Relaxed structures: Imma Zn2SnO4(001) [spinel (100)] on Cmc21 BaMgF4(010)

2 cells of Zn2SnO4(001) on 3 of BaMgF4(010), with [100] along [001]; the film is strained by −1.2% and −3.7% in the plane and +2.9% along its normal. The learned potential PET-MAD placed the film on the substrate, for up to three pairs of terminations. DFT then relaxed up to 6 Å on each side of the interface, with the rest of the substrate held and the rest of the film rigid, and the same atoms of each slab alone.

The interface (18 Ba, 72 F, 18 Mg, 96 O, 24 Sn and 48 Zn atoms), relaxed in r2SCAN+rVV10:
276
Lattice="0 5.7646 0 -12.3255 0 0 0 0 60.48" pbc="T T F"
F -10.271 4.315 6.904
F -6.163 4.315 6.904
F -2.054 4.315 6.904
F -10.271 1.431 7.279
F -6.163 1.431 7.279
F -2.054 1.431 7.279
Ba -8.22 2.891 7.768
Ba -4.111 2.891 7.768
Ba -0.003 2.891 7.768
Mg -10.271 5.606 8.345
Mg -6.162 5.606 8.345
Mg -2.054 5.606 8.345
F -8.217 5.572 8.515
F -4.109 5.572 8.515
F 0 5.572 8.515
F -10.272 3.886 9.425
F -6.163 3.886 9.425
F -2.055 3.886 9.425
F -10.271 0.961 9.977
F -6.163 0.961 9.977
F -2.054 0.961 9.977
F -8.216 2.664 10.806
F -4.108 2.664 10.806
F 0.001 2.664 10.806
Mg -10.27 2.69 10.949
Mg -6.161 2.69 10.949
Mg -2.053 2.69 10.949
Ba -8.217 5.752 11.776
Ba -4.109 5.752 11.776
Ba 0 5.752 11.776
F -10.271 4.199 12.135
F -6.163 4.199 12.135
F -2.054 4.199 12.135
F -10.271 1.515 12.503
F -6.163 1.515 12.503
F -2.054 1.515 12.503
F -8.217 4.397 14.025
F -4.109 4.397 14.025
F 0 4.397 14.025
F -8.217 1.317 14.393
F -4.109 1.317 14.393
F 0 1.317 14.393
Ba -10.271 2.869 14.752
Ba -6.163 2.869 14.752
Ba -2.054 2.869 14.752
Mg -8.217 5.569 15.578
Mg -4.109 5.569 15.578
Mg 0 5.569 15.578
F -10.271 5.54 15.702
F -6.163 5.54 15.702
F -2.054 5.54 15.702
F -8.217 3.819 16.508
F -4.109 3.819 16.508
F 0 3.819 16.508
F -8.217 0.937 17.143
F -4.109 0.937 17.143
F 0 0.937 17.143
F -10.271 2.657 17.948
F -6.163 2.657 17.948
F -2.054 2.657 17.948
Mg -8.217 2.687 18.073
Mg -4.109 2.687 18.073
Mg 0 2.687 18.073
Ba -10.271 5.752 18.899
Ba -6.163 5.752 18.899
Ba -2.054 5.752 18.899
F -8.217 4.199 19.257
F -4.109 4.199 19.257
F 0 4.199 19.257
F -8.217 1.515 19.625
F -4.109 1.515 19.625
F 0 1.515 19.625
F -10.271 4.397 21.148
F -6.163 4.397 21.148
F -2.054 4.397 21.148
F -10.271 1.317 21.516
F -6.163 1.317 21.516
F -2.054 1.317 21.516
Ba -8.19 2.873 21.877
Ba -4.109 2.867 21.856
Ba -0.025 2.874 21.871
F -4.108 5.545 22.724
Mg -10.264 5.58 22.676
Mg -6.117 5.573 22.732
Mg -2.104 5.566 22.729
F -8.204 5.534 22.835
F -0.013 5.542 22.847
F -6.115 3.78 23.629
F -2.088 3.754 23.616
F -10.288 3.923 23.723
F -10.262 0.949 24.248
F -2.084 0.935 24.308
F -6.132 0.959 24.299
F -12.286 2.681 25.04
F -8.259 2.715 25.03
Mg -10.269 2.667 25.177
Mg -6.164 2.704 25.255
Mg -2.049 2.672 25.255
F -4.102 2.595 25.408
Ba -12.281 5.628 25.85
Ba -8.255 5.663 25.92
F -6.167 4.284 26.334
F -2.033 4.272 26.28
Ba -4.133 0.15 26.563
F -10.265 4.048 26.573
F -10.274 1.513 26.762
F -1.729 1.506 26.821
F -6.482 1.569 26.793
Zn -10.159 2.844 28.286
O -11.988 5.675 28.614
O -8.536 5.659 28.596
O -2.829 5.126 28.739
Zn -0.916 1.329 28.823
Zn -3.923 3.519 28.754
O -5.606 5.655 28.84
Zn -7.028 1.277 28.86
Zn -7.076 4.376 29.048
O -8.439 2.79 29.092
O -11.888 2.851 29.099
Zn -1.04 4.366 29.091
O -5.611 2.817 29.22
O -2.38 2.488 29.288
Zn -10.209 5.66 29.621
Zn -4.136 5.762 30.068
O -10.184 1.368 31.082
O -10.187 4.146 31.105
O -0.89 1.327 31.244
O -7.105 1.371 31.194
Sn -11.717 2.746 31.169
Sn -8.643 2.749 31.157
O -0.957 4.121 31.199
O -7.117 4.154 31.215
Sn -2.438 2.671 31.312
Sn -5.593 2.757 31.273
O -3.994 4.081 31.274
O -4.045 1.367 31.388
Zn -0.918 5.606 32.539
Zn -7.12 5.653 32.516
O -11.63 2.764 33.226
O -8.735 2.75 33.218
O -5.487 2.776 33.307
O -2.562 2.75 33.329
Zn -10.183 1.329 33.442
Zn -10.174 4.202 33.4
Zn -4.018 4.214 33.438
Zn -4.04 1.33 33.512
O -11.619 5.636 33.629
O -8.738 5.641 33.627
O -5.49 5.64 33.634
O -2.556 5.633 33.635
Zn -7.1 2.744 34.381
Zn -0.938 2.744 34.381
O -10.179 1.249 35.647
O -4.016 1.249 35.647
O -10.183 4.237 35.648
O -4.021 4.237 35.648
O -7.099 1.249 35.701
O -0.936 1.249 35.701
O -7.101 4.237 35.7
O -0.938 4.237 35.7
Sn -11.722 5.627 35.673
Sn -8.64 5.625 35.674
Sn -5.559 5.627 35.673
Sn -2.478 5.625 35.674
Zn -10.18 2.744 36.966
Zn -4.018 2.744 36.966
O -11.803 5.625 37.722
O -8.559 5.622 37.723
O -5.641 5.625 37.722
O -2.396 5.622 37.723
Zn -7.1 1.3 37.905
Zn -0.938 1.3 37.905
Zn -7.099 4.182 37.901
Zn -0.936 4.182 37.901
O -11.803 2.74 38.081
O -8.56 2.74 38.081
O -5.64 2.74 38.081
O -2.397 2.74 38.081
Zn -10.182 5.627 38.838
Zn -4.019 5.627 38.838
O -7.102 1.355 40.104
O -0.939 1.355 40.104
Sn -11.722 2.743 40.13
Sn -8.64 2.744 40.13
Sn -5.559 2.743 40.13
Sn -2.478 2.744 40.13
O -7.097 4.132 40.103
O -0.935 4.132 40.103
O -10.182 1.355 40.157
O -4.02 1.355 40.157
O -10.18 4.131 40.158
O -4.017 4.131 40.158
Zn -7.099 5.626 41.423
Zn -0.936 5.626 41.423
O -11.641 2.74 42.18
O -8.722 2.743 42.179
O -5.478 2.74 42.18
O -2.559 2.743 42.179
Zn -10.18 1.3 42.358
Zn -4.018 1.3 42.358
Zn -10.182 4.182 42.362
Zn -4.019 4.182 42.362
O -11.641 5.623 42.538
O -8.722 5.623 42.538
O -5.478 5.623 42.538
O -2.559 5.623 42.538
Zn -7.1 2.744 43.295
Zn -0.938 2.744 43.295
O -10.179 1.249 44.56
O -7.099 1.249 44.614
O -4.016 1.249 44.56
O -0.936 1.249 44.614
O -10.183 4.237 44.561
O -7.101 4.237 44.614
O -4.021 4.237 44.561
O -0.938 4.237 44.614
Sn -11.722 5.627 44.587
Sn -8.64 5.625 44.587
Sn -5.559 5.627 44.587
Sn -2.478 5.625 44.587
Zn -10.18 2.744 45.88
Zn -4.018 2.744 45.88
O -11.803 5.625 46.636
O -8.559 5.622 46.636
O -5.641 5.625 46.636
O -2.396 5.622 46.636
Zn -7.1 1.3 46.819
Zn -0.938 1.3 46.819
Zn -7.099 4.182 46.814
Zn -0.936 4.182 46.814
O -11.803 2.74 46.995
O -8.56 2.74 46.995
O -5.64 2.74 46.995
O -2.397 2.74 46.995
Zn -10.182 5.627 47.752
Zn -4.019 5.627 47.752
O -7.101 1.36 48.982
O -0.938 1.36 48.982
Sn -11.721 2.742 49.044
Sn -8.639 2.744 49.045
Sn -5.558 2.742 49.044
Sn -2.477 2.744 49.045
O -7.098 4.125 48.98
O -0.935 4.125 48.98
O -10.181 1.358 49.073
O -4.018 1.358 49.073
O -10.181 4.126 49.072
O -4.018 4.126 49.072
Zn -7.099 5.625 50.267
Zn -0.936 5.625 50.267
O -11.663 2.741 51.104
O -8.7 2.741 51.105
O -5.5 2.741 51.104
O -2.538 2.741 51.105
Zn -10.181 1.324 51.279
Zn -4.019 1.324 51.279
Zn -10.181 4.157 51.283
Zn -4.019 4.157 51.283
O -11.64 5.622 51.335
O -8.723 5.624 51.333
O -5.477 5.622 51.335
O -2.56 5.624 51.333
Zn -7.1 2.743 52.294
Zn -0.937 2.743 52.294
Sn -11.722 5.626 53.348
Sn -8.639 5.625 53.347
Sn -5.559 5.626 53.348
Sn -2.476 5.625 53.347
O -10.179 1.185 53.476
O -4.016 1.185 53.476
O -10.18 4.3 53.476
O -4.017 4.3 53.476
O -7.099 1.191 53.571
O -0.937 1.191 53.571
O -7.099 4.294 53.57
O -0.936 4.294 53.57

The strained slab of Imma Zn2SnO4(001) [spinel (100)] alone (96 O, 24 Sn and 48 Zn atoms), relaxed in r2SCAN+rVV10:
168
Lattice="0 5.7646 0 -12.3255 0 0 0 0 38.4" pbc="T T F"
O -5.325 0.264 6.836
Zn -4.17 1.83 6.761
Zn -10.332 3.661 6.76
O -11.488 5.227 6.835
O -2.174 5.523 6.885
O -8.337 5.731 6.885
Zn -7.134 1.429 7.046
Zn -0.969 4.064 7.047
Zn -0.732 0.943 7.167
O -2.49 2.597 7.245
O -8.654 2.893 7.245
Zn -6.89 4.551 7.168
O -11.933 2.55 7.258
O -5.771 2.94 7.258
Zn -9.97 0.127 7.913
Zn -3.808 5.364 7.913
O -4.065 1.333 9.298
O -0.902 1.274 9.323
O -7.131 1.435 9.291
Sn -2.471 2.633 9.3
Sn -11.741 2.722 9.348
Sn -5.579 2.769 9.348
Sn -8.635 2.859 9.3
O -0.967 4.057 9.291
O -10.229 4.16 9.299
O -7.064 4.217 9.323
O -10.147 1.412 9.353
O -3.985 4.078 9.353
Zn -0.93 5.548 10.627
Zn -7.093 5.708 10.627
O -5.468 2.738 11.379
O -2.551 2.693 11.351
O -11.63 2.753 11.38
O -8.714 2.799 11.351
Zn -4.019 1.275 11.527
Zn -10.182 4.216 11.528
Zn -10.156 1.336 11.552
Zn -3.994 4.155 11.554
O -11.63 5.636 11.724
O -5.467 5.621 11.724
O -2.558 5.594 11.723
O -8.72 5.662 11.723
Zn -7.098 2.748 12.474
Zn -0.935 2.748 12.474
O -10.176 1.253 13.739
O -4.014 1.253 13.739
O -10.181 4.24 13.74
O -4.018 4.24 13.74
O -7.096 1.252 13.793
O -0.934 1.252 13.793
O -7.099 4.24 13.792
O -0.936 4.24 13.792
Sn -11.72 5.63 13.765
Sn -8.638 5.629 13.766
Sn -5.557 5.63 13.765
Sn -2.476 5.629 13.766
Zn -10.178 2.747 15.058
Zn -4.015 2.747 15.058
O -11.801 5.628 15.815
O -8.557 5.626 15.815
O -5.638 5.628 15.815
O -2.394 5.626 15.815
Zn -7.098 1.303 15.997
Zn -0.935 1.303 15.997
Zn -7.096 4.185 15.993
Zn -0.934 4.185 15.993
O -11.801 2.744 16.173
O -8.557 2.744 16.173
O -5.638 2.744 16.173
O -2.395 2.744 16.173
Zn -10.18 5.63 16.931
Zn -4.017 5.63 16.931
O -10.18 1.358 18.249
O -7.1 1.358 18.197
O -4.017 1.358 18.249
O -0.937 1.358 18.197
Sn -11.72 2.746 18.223
Sn -8.638 2.748 18.222
Sn -5.557 2.746 18.223
Sn -2.475 2.748 18.222
O -10.178 4.135 18.25
O -7.095 4.135 18.196
O -4.015 4.135 18.25
O -0.932 4.135 18.196
Zn -7.097 5.63 19.515
Zn -0.934 5.63 19.515
O -11.638 2.744 20.272
O -8.72 2.746 20.272
O -5.475 2.744 20.272
O -2.557 2.746 20.272
Zn -10.178 1.303 20.45
Zn -4.015 1.303 20.45
Zn -10.18 4.185 20.454
Zn -4.017 4.185 20.454
O -11.639 5.626 20.63
O -8.719 5.626 20.63
O -5.476 5.626 20.63
O -2.557 5.626 20.63
Zn -7.098 2.748 21.387
Zn -0.935 2.748 21.387
O -10.176 1.253 22.653
O -7.096 1.252 22.707
O -4.014 1.253 22.653
O -0.934 1.252 22.707
O -10.181 4.24 22.654
O -7.099 4.24 22.706
O -4.018 4.24 22.654
O -0.936 4.24 22.706
Sn -11.72 5.63 22.679
Sn -8.638 5.629 22.68
Sn -5.557 5.63 22.679
Sn -2.476 5.629 22.68
Zn -10.178 2.747 23.972
Zn -4.015 2.747 23.972
O -11.801 5.628 24.729
O -8.557 5.626 24.729
O -5.638 5.628 24.729
O -2.394 5.626 24.729
Zn -7.098 1.303 24.911
Zn -0.935 1.303 24.911
Zn -7.096 4.185 24.907
Zn -0.934 4.185 24.907
O -11.801 2.744 25.087
O -8.557 2.744 25.087
O -5.638 2.744 25.087
O -2.395 2.744 25.087
Zn -10.18 5.63 25.844
Zn -4.017 5.63 25.844
O -7.098 1.363 27.075
O -0.935 1.363 27.075
Sn -11.719 2.745 27.136
Sn -8.637 2.747 27.137
Sn -5.556 2.745 27.136
Sn -2.474 2.747 27.137
O -7.095 4.128 27.073
O -0.933 4.128 27.073
O -10.178 1.362 27.166
O -4.016 1.362 27.166
O -10.178 4.13 27.165
O -4.016 4.13 27.165
Zn -7.096 5.628 28.359
Zn -0.934 5.628 28.359
O -11.661 2.744 29.196
O -8.698 2.744 29.197
O -5.498 2.744 29.196
O -2.535 2.744 29.197
Zn -10.179 1.327 29.371
Zn -4.016 1.327 29.371
Zn -10.179 4.16 29.375
Zn -4.016 4.16 29.375
O -11.637 5.626 29.427
O -8.721 5.627 29.426
O -5.475 5.626 29.427
O -2.558 5.627 29.426
Zn -7.098 2.746 30.387
Zn -0.935 2.746 30.387
Sn -11.719 5.629 31.441
Sn -8.636 5.628 31.439
Sn -5.557 5.629 31.441
Sn -2.474 5.628 31.439
O -10.177 1.188 31.568
O -4.014 1.188 31.568
O -10.178 4.303 31.568
O -4.015 4.303 31.568
O -7.097 1.195 31.663
O -0.934 1.195 31.663
O -7.097 4.297 31.662
O -0.934 4.297 31.662

The interface (18 Ba, 72 F, 18 Mg, 96 O, 24 Sn and 48 Zn atoms), relaxed in r2SCAN+rVV10:
276
Lattice="0 5.7646 0 -12.3255 0 0 0 0 60.48" pbc="T T F"
F -10.271 4.315 6.808
F -6.163 4.315 6.808
F -2.054 4.315 6.808
F -10.271 1.431 7.184
F -6.163 1.431 7.184
F -2.054 1.431 7.184
Ba -8.22 2.891 7.672
Ba -4.111 2.891 7.672
Ba -0.003 2.891 7.672
Mg -10.271 5.606 8.249
Mg -6.162 5.606 8.249
Mg -2.054 5.606 8.249
F -8.217 5.572 8.42
F -4.109 5.572 8.42
F 0 5.572 8.42
F -10.272 3.886 9.33
F -6.163 3.886 9.33
F -2.055 3.886 9.33
F -10.271 0.961 9.882
F -6.163 0.961 9.882
F -2.054 0.961 9.882
F -8.216 2.664 10.711
F -4.108 2.664 10.711
F 0.001 2.664 10.711
Mg -10.27 2.69 10.853
Mg -6.161 2.69 10.853
Mg -2.053 2.69 10.853
Ba -8.217 5.752 11.681
Ba -4.109 5.752 11.681
Ba 0 5.752 11.681
F -10.271 4.199 12.04
F -6.163 4.199 12.04
F -2.054 4.199 12.04
F -10.271 1.515 12.408
F -6.163 1.515 12.408
F -2.054 1.515 12.408
F -8.217 4.397 13.93
F -4.109 4.397 13.93
F 0 4.397 13.93
F -8.217 1.317 14.298
F -4.109 1.317 14.298
F 0 1.317 14.298
Ba -10.271 2.869 14.656
Ba -6.163 2.869 14.656
Ba -2.054 2.869 14.656
Mg -8.217 5.569 15.483
Mg -4.109 5.569 15.483
Mg 0 5.569 15.483
F -10.271 5.54 15.607
F -6.163 5.54 15.607
F -2.054 5.54 15.607
F -8.217 3.819 16.412
F -4.109 3.819 16.412
F 0 3.819 16.412
F -8.217 0.937 17.047
F -4.109 0.937 17.047
F 0 0.937 17.047
F -10.271 2.657 17.853
F -6.163 2.657 17.853
F -2.054 2.657 17.853
Mg -8.217 2.687 17.977
Mg -4.109 2.687 17.977
Mg 0 2.687 17.977
Ba -10.271 5.752 18.803
Ba -6.163 5.752 18.803
Ba -2.054 5.752 18.803
F -8.217 4.199 19.162
F -4.109 4.199 19.162
F 0 4.199 19.162
F -8.217 1.515 19.53
F -4.109 1.515 19.53
F 0 1.515 19.53
F -10.271 4.397 21.052
F -6.163 4.397 21.052
F -2.054 4.397 21.052
F -10.271 1.317 21.42
F -6.163 1.317 21.42
F -2.054 1.317 21.42
Ba -4.122 2.887 21.685
Ba -8.183 2.876 21.781
Ba -0.015 2.889 21.76
Mg -10.2 5.572 22.594
F -4.126 5.595 22.604
Mg -2.144 5.57 22.643
F -8.176 5.493 22.689
Mg -6.128 5.575 22.678
F -0.035 5.561 22.837
F -5.989 3.711 23.486
F -2.207 3.726 23.517
F -10.323 3.819 23.464
F -10.125 0.87 24.233
F -6.214 0.923 24.308
F -2.166 0.854 24.315
F -12.299 2.565 24.759
F -8.24 2.889 24.858
Mg -10.229 2.688 24.992
Mg -2.089 2.634 25.112
Mg -6.164 2.69 25.116
F -4.096 2.468 25.641
Ba -12.261 5.698 25.665
F -1.9 4.247 26.123
F -6.068 4.369 26.071
F -10.372 4.186 26.174
Ba -8.271 5.495 26.279
F -10.302 1.653 26.672
F -1.52 1.725 26.782
F -6.839 1.915 26.806
Ba -3.944 5.421 26.854
O -11.921 3.589 28.637
O -8.78 3.588 28.612
O -11.927 0.879 28.694
Sn -10.352 2.248 28.713
O -8.745 0.913 28.776
Sn -1.137 2.25 28.796
Sn -7.23 2.294 28.82
O -2.697 3.622 28.801
O -5.684 3.684 28.82
O -5.642 0.926 28.866
O -2.755 0.941 28.944
Sn -4.212 2.342 29.153
Zn -11.875 5.116 29.984
Zn -5.724 5.182 30.178
O -10.265 2.278 30.771
O -1.155 2.289 30.849
Zn -8.819 0.812 30.922
O -7.343 2.296 30.861
Zn -8.826 3.713 30.969
Zn -2.584 0.83 31.07
O -4.08 2.316 31.12
Zn -2.559 3.74 31.081
O -10.273 5.146 31.169
O -7.362 5.157 31.209
O -4.072 5.163 31.228
O -1.126 5.164 31.206
Zn -11.845 2.284 31.936
Zn -5.8 2.293 32.059
O -8.806 0.797 33.205
O -2.614 0.783 33.235
O -8.804 3.773 33.209
O -2.611 3.791 33.242
Sn -10.334 5.169 33.235
O -11.862 0.798 33.274
O -5.727 0.775 33.303
O -11.863 3.773 33.277
O -5.729 3.8 33.312
Sn -7.278 5.171 33.258
Sn -4.167 5.167 33.264
Sn -1.068 5.17 33.26
Zn -8.792 2.287 34.541
Zn -2.629 2.287 34.541
O -10.415 5.168 35.297
O -7.171 5.165 35.297
O -4.252 5.168 35.297
O -1.008 5.165 35.297
Zn -11.875 0.842 35.479
Zn -5.712 0.842 35.479
Zn -11.873 3.725 35.475
Zn -5.71 3.725 35.475
O -10.415 2.283 35.655
O -7.171 2.283 35.656
O -4.252 2.283 35.655
O -1.009 2.283 35.656
Zn -8.793 5.17 36.413
Zn -2.631 5.17 36.413
O -11.876 0.897 37.679
O -8.794 0.897 37.731
O -5.714 0.897 37.679
O -2.631 0.897 37.731
Sn -10.334 2.286 37.705
Sn -7.252 2.287 37.704
Sn -4.171 2.286 37.705
Sn -1.089 2.287 37.704
O -11.872 3.674 37.678
O -8.792 3.674 37.732
O -5.709 3.674 37.678
O -2.629 3.674 37.732
Zn -11.873 5.169 38.998
Zn -5.711 5.169 38.998
O -10.252 2.283 39.754
O -7.334 2.286 39.754
O -4.089 2.283 39.754
O -1.171 2.286 39.754
Zn -8.792 0.843 39.932
Zn -2.629 0.843 39.932
Zn -8.793 3.724 39.936
Zn -2.631 3.724 39.936
O -10.253 5.165 40.112
O -7.333 5.165 40.112
O -4.09 5.165 40.112
O -1.17 5.165 40.112
Zn -11.875 2.287 40.87
Zn -5.712 2.287 40.87
O -8.79 0.792 42.135
O -2.628 0.792 42.135
O -8.795 3.78 42.136
O -2.632 3.78 42.136
O -11.873 0.792 42.189
O -5.71 0.792 42.189
O -11.875 3.78 42.188
O -5.713 3.78 42.188
Sn -10.333 5.169 42.161
Sn -7.252 5.168 42.162
Sn -4.171 5.169 42.161
Sn -1.089 5.168 42.162
Zn -8.792 2.287 43.454
Zn -2.629 2.287 43.454
O -10.415 5.168 44.211
O -7.171 5.165 44.211
O -4.252 5.168 44.211
O -1.008 5.165 44.211
Zn -11.875 0.842 44.393
Zn -5.712 0.842 44.393
Zn -11.873 3.725 44.389
Zn -5.71 3.725 44.389
O -10.415 2.283 44.569
O -7.171 2.283 44.569
O -4.252 2.283 44.569
O -1.009 2.283 44.569
Zn -8.793 5.17 45.327
Zn -2.631 5.17 45.327
O -11.876 0.897 46.593
O -8.794 0.897 46.645
O -5.714 0.897 46.593
O -2.631 0.897 46.645
Sn -10.334 2.286 46.619
Sn -7.252 2.287 46.618
Sn -4.171 2.286 46.619
Sn -1.089 2.287 46.618
O -11.872 3.674 46.592
O -8.792 3.674 46.646
O -5.709 3.674 46.592
O -2.629 3.674 46.646
Zn -11.873 5.169 47.911
Zn -5.711 5.169 47.911
O -10.252 2.283 48.668
O -7.334 2.286 48.668
O -4.089 2.283 48.668
O -1.171 2.286 48.668
Zn -8.792 0.843 48.846
Zn -2.629 0.843 48.846
Zn -8.793 3.724 48.85
Zn -2.631 3.724 48.85
O -10.245 5.166 49.004
O -7.341 5.166 49.003
O -4.083 5.166 49.004
O -1.178 5.166 49.003
Zn -11.874 2.285 49.764
Zn -5.711 2.285 49.764
Sn -10.35 5.168 51.046
Sn -7.234 5.167 51.046
Sn -4.187 5.168 51.046
Sn -1.072 5.167 51.046
O -11.873 0.782 51.065
O -8.791 0.762 51.09
O -5.71 0.782 51.065
O -2.628 0.762 51.09
O -11.873 3.787 51.063
O -8.793 3.807 51.094
O -5.711 3.787 51.063
O -2.63 3.807 51.094
Zn -8.791 2.278 52.519
Zn -2.628 2.278 52.519
O -10.528 5.165 53.164
O -7.056 5.164 53.164
O -4.365 5.165 53.164
O -0.894 5.164 53.164
Zn -11.873 1.005 53.286
Zn -5.71 1.005 53.286
Zn -11.874 3.558 53.277
Zn -5.711 3.558 53.277
O -10.424 2.284 53.476
O -7.162 2.283 53.48
O -4.261 2.284 53.476
O -0.999 2.283 53.48
Zn -8.792 5.136 53.669
Zn -2.629 5.136 53.669

The strained slab of Imma Zn2SnO4(001) [spinel (100)] alone (96 O, 24 Sn and 48 Zn atoms), relaxed in r2SCAN+rVV10:
168
Lattice="0 5.7646 0 -12.3255 0 0 0 0 38.4" pbc="T T F"
O -11.874 0.953 6.734
O -5.711 0.953 6.734
O -11.874 3.619 6.735
O -5.712 3.619 6.734
O -8.793 0.961 6.809
O -2.63 0.961 6.809
O -8.793 3.611 6.809
O -2.63 3.611 6.809
Sn -10.335 2.286 6.941
Sn -7.251 2.286 6.941
Sn -4.172 2.286 6.941
Sn -1.088 2.286 6.941
Zn -11.874 5.168 8.019
Zn -5.712 5.168 8.019
O -10.255 2.287 8.95
O -7.331 2.287 8.95
O -4.092 2.285 8.95
O -1.168 2.285 8.95
Zn -8.793 0.821 9.025
Zn -2.63 0.819 9.023
Zn -8.793 3.753 9.023
Zn -2.63 3.751 9.025
O -10.273 5.169 9.199
O -7.313 5.169 9.199
O -4.11 5.168 9.199
O -1.15 5.168 9.199
Zn -11.874 2.286 10.037
Zn -5.711 2.286 10.037
O -8.793 0.788 11.224
O -2.63 0.788 11.223
O -8.793 3.785 11.223
O -2.63 3.785 11.223
O -11.874 0.783 11.31
O -5.712 0.783 11.31
O -11.874 3.789 11.31
O -5.711 3.789 11.31
Sn -10.333 5.169 11.258
Sn -7.253 5.168 11.258
Sn -4.17 5.169 11.258
Sn -1.09 5.169 11.258
Zn -8.792 2.288 12.546
Zn -2.629 2.288 12.546
O -10.415 5.169 13.302
O -7.171 5.166 13.303
O -4.253 5.169 13.302
O -1.008 5.166 13.303
Zn -11.875 0.843 13.485
Zn -5.712 0.843 13.485
Zn -11.873 3.725 13.481
Zn -5.711 3.725 13.481
O -10.415 2.284 13.661
O -7.172 2.284 13.661
O -4.252 2.284 13.661
O -1.009 2.284 13.661
Zn -8.794 5.17 14.418
Zn -2.631 5.17 14.418
O -11.877 0.898 15.684
O -8.794 0.898 15.736
O -5.714 0.898 15.684
O -2.631 0.898 15.736
Sn -10.334 2.287 15.71
Sn -7.252 2.288 15.71
Sn -4.171 2.287 15.71
Sn -1.089 2.288 15.71
O -11.872 3.675 15.683
O -8.792 3.675 15.738
O -5.709 3.675 15.683
O -2.629 3.675 15.738
Zn -11.874 5.17 17.003
Zn -5.711 5.17 17.003
O -10.252 2.284 17.759
O -7.334 2.286 17.759
O -4.09 2.284 17.759
O -1.171 2.286 17.759
Zn -8.792 0.843 17.937
Zn -2.629 0.843 17.937
Zn -8.794 3.725 17.942
Zn -2.631 3.725 17.942
O -10.253 5.166 18.118
O -7.333 5.166 18.118
O -4.09 5.166 18.118
O -1.171 5.166 18.118
Zn -11.875 2.288 18.875
Zn -5.712 2.288 18.875
O -8.79 0.793 20.14
O -2.628 0.793 20.14
O -8.795 3.78 20.141
O -2.632 3.78 20.141
O -11.873 0.793 20.194
O -5.71 0.793 20.194
O -11.876 3.78 20.193
O -5.713 3.78 20.193
Sn -10.334 5.17 20.166
Sn -7.252 5.169 20.167
Sn -4.171 5.17 20.166
Sn -1.09 5.169 20.167
Zn -8.792 2.288 21.46
Zn -2.629 2.288 21.46
O -10.415 5.169 22.216
O -7.171 5.166 22.216
O -4.253 5.169 22.216
O -1.008 5.166 22.216
Zn -11.875 0.843 22.398
Zn -5.712 0.843 22.398
Zn -11.873 3.725 22.394
Zn -5.711 3.725 22.394
O -10.415 2.284 22.575
O -7.172 2.284 22.575
O -4.252 2.284 22.575
O -1.009 2.284 22.575
Zn -8.794 5.17 23.332
Zn -2.631 5.17 23.332
O -11.877 0.898 24.598
O -5.714 0.898 24.598
Sn -10.334 2.287 24.624
Sn -7.252 2.288 24.623
Sn -4.171 2.287 24.624
Sn -1.089 2.288 24.623
O -11.872 3.675 24.597
O -5.709 3.675 24.597
O -8.794 0.898 24.65
O -2.631 0.898 24.65
O -8.792 3.675 24.651
O -2.629 3.675 24.651
Zn -11.874 5.17 25.917
Zn -5.711 5.17 25.917
O -10.252 2.284 26.673
O -7.334 2.286 26.673
O -4.09 2.284 26.673
O -1.171 2.286 26.673
Zn -8.792 0.843 26.851
Zn -2.629 0.843 26.851
Zn -8.794 3.725 26.855
Zn -2.631 3.725 26.855
O -10.246 5.166 27.009
O -7.341 5.167 27.009
O -4.083 5.166 27.009
O -1.178 5.167 27.009
Zn -11.874 2.285 27.769
Zn -5.712 2.285 27.769
O -11.873 0.782 29.07
O -8.791 0.763 29.096
O -5.71 0.782 29.07
O -2.628 0.763 29.096
O -11.874 3.788 29.068
O -8.793 3.808 29.099
O -5.711 3.788 29.068
O -2.63 3.808 29.099
Sn -10.35 5.169 29.051
Sn -7.235 5.168 29.051
Sn -4.187 5.169 29.051
Sn -1.072 5.168 29.051
Zn -8.792 2.278 30.524
Zn -2.629 2.278 30.524
O -10.528 5.166 31.169
O -7.056 5.165 31.169
O -4.365 5.166 31.169
O -0.894 5.165 31.169
Zn -11.873 1.006 31.292
Zn -5.711 1.006 31.292
Zn -11.874 3.558 31.282
Zn -5.711 3.558 31.282
O -10.424 2.285 31.481
O -7.162 2.284 31.485
O -4.261 2.285 31.481
O -1 2.284 31.485
Zn -8.792 5.137 31.674
Zn -2.63 5.137 31.674
